Relaxed surfaces of SiTe2 (P-3m1)

Miller indices refer to the conventional cell with roughly a = 3.8 Å, c = 6.8 Å. A slab's termination, or an adsorbate's site, needn't be the most stable one. Unless it was free, the lattice is the bulk crystal's, which may come from another functional.

A (0001) slab (2 Si and 4 Te atoms), relaxed in r2SCAN+D4:
6
Lattice="3.7884 0 0 -1.8942 3.2808 0 0 0 24.2514" pbc="T T F"
Te 1.894 1.094 7.13
Si 0 0 8.735
Te 0 2.187 10.339
Te 1.894 1.094 13.912
Si 0 0 15.517
Te 0 2.187 17.121

A (01-13) slab (9 Si and 18 Te atoms), relaxed in r2SCAN+D4:
27
Lattice="3.7884 0 0 -1.8942 11.953 0 0 0 30.5541" pbc="T T F"
Te 2.548 1.796 7.084
Te -0.529 10.053 7.952
Si 1.367 11.683 8.297
Te 0.065 4.463 8.969
Si 1.985 2.691 9.651
Te 0.006 0.848 10.511
Te 1.928 7.199 10.817
Si 0.055 5.402 11.516
Te 1.892 3.562 12.201
Te 0.017 9.912 12.696
Si 1.913 8.1 13.383
Te 0.01 6.27 14.061
Te -0.003 0.67 14.593
Si 0.004 10.804 15.267
Te 1.893 8.985 15.943
Te 1.901 3.384 16.476
Si 0.016 1.553 17.153
Te 0.014 11.695 17.84
Te -0.008 6.091 18.337
Si 1.943 4.251 19.022
Te 0.029 2.454 19.721
Te 1.893 8.805 20.027
Si 0.084 6.961 20.887
Te 1.952 5.189 21.569
Si 1.358 9.922 22.24
Te -0.538 11.552 22.585
Te 0.644 7.857 23.455

A (10-11) slab (6 Si and 12 Te atoms), relaxed in r2SCAN+D4:
18
Lattice="3.7884 0 0 1.8942 7.5341 0 0 0 31.5675" pbc="T T F"
Te 3.788 6.675 6.259
Si 3.788 6.372 8.656
Te 3.788 3.947 9.507
Te 1.894 7.472 9.964
Si 1.894 4.614 11.406
Te 1.894 2.264 12.606
Te 3.788 5.634 13.025
Si 3.788 3.239 14.305
Te 3.788 0.866 15.603
Te 1.894 4.202 15.965
Si 1.894 1.828 17.263
Te 3.788 6.968 18.543
Te 3.788 2.804 18.962
Si 3.788 0.454 20.161
Te 1.894 5.13 21.604
Te 1.894 1.121 22.06
Si 3.788 6.229 22.912
Te 3.788 5.927 25.309
